Relaxed surfaces of Hf3Ru3GeAs2 (P-62m)

Miller indices refer to the conventional cell with roughly a = 6.6 Å, c = 3.9 Å. A slab's termination, or an adsorbate's site, needn't be the most stable one. Unless it was free, the lattice is the bulk crystal's, which may come from another functional.

A (11-21) slab with F added as an adsorbate (As8FGe4Hf12Ru12), relaxed in RPBE with the first 18 atoms held:
37
Lattice="7.7182 0 0 -0.8758 7.6683 0 0 0 23.8952" pbc="T T F"
As 6.038 3.857 6.104
As 3.147 6.437 6.104
Hf 4.664 1.489 6.605
Hf 0.95 4.803 6.605
Hf 5.835 6.539 7.079
Ru 7.45 1.865 7.157
Ge 2.16 2.42 7.224
Ru 1.008 7.614 7.157
Ru 3.84 4.304 7.585
As 5.848 0.787 8.785
As 0.119 5.899 8.785
Hf 6.39 3.519 8.985
Hf 2.772 6.748 8.985
Ru 3.687 2.008 9.408
Ru 1.576 3.891 9.408
Hf 0.783 0.877 9.652
Ge 3.978 4.458 10.053
Ru 5.676 6.361 10.075
As 3.001 0.49 11.308
As 0.147 3.037 11.308
Hf 5.621 1.427 11.608
Hf 0.78 5.747 11.608
Ru 5.667 4.223 12.019
Ru 3.552 6.109 12.019
Hf 2.817 3.157 12.258
Ge 6.034 6.762 12.388
Ru 0.908 1.017 12.644
Hf 3.331 0.221 14.007
Hf -0.158 3.334 14.007
Ru 6.144 0.45 14.203
As 4.889 2.662 14.201
As 2.09 5.16 14.201
Ru -0.25 6.156 14.203
Ru 2.349 2.632 14.791
Hf 4.83 5.413 14.856
Ge 0.709 0.795 15.256
F 4.747 5.319 16.772

A (11-21) slab with F added as an adsorbate (As8FGe4Hf12Ru12), relaxed in RPBE with the first 18 atoms held:
37
Lattice="7.7182 0 0 -0.8758 7.6683 0 0 0 23.8952" pbc="T T F"
Ge 0.702 0.787 6.105
Ru 2.35 2.634 6.69
Hf 4.689 5.255 6.904
Ru 6.123 0.438 7.083
Ru -0.259 6.133 7.083
As 4.86 2.564 7.181
As 1.996 5.12 7.181
Hf 3.291 0.169 7.38
Hf -0.205 3.289 7.38
Ru 0.822 0.921 8.785
Ge 5.967 6.687 8.807
Hf 2.772 3.106 9.208
Ru 5.676 4.236 9.452
Ru 3.565 6.12 9.452
Hf 5.636 1.309 9.875
Hf 0.661 5.748 9.875
As 2.983 0.46 10.075
As 0.119 3.016 10.075
Ge 3.927 4.415 11.317
Ru 5.633 6.34 11.337
Hf 0.895 1.018 11.857
Ru 3.642 1.994 12.094
Ru 1.557 3.856 12.171
Hf 6.369 3.615 12.431
Hf 2.869 6.763 12.44
As 0.155 5.986 12.482
As 5.881 0.869 12.557
Ru 3.906 4.333 13.806
Ru -0.196 1.923 14.233
Ru 1.052 7.63 14.222
Ge 2.275 2.429 14.335
Hf 5.925 6.63 14.275
Hf 1.012 4.853 14.725
Hf 4.803 1.54 15.106
As 6.139 3.998 15.23
As 3.23 6.435 15.252
F 4.592 1.599 17.017
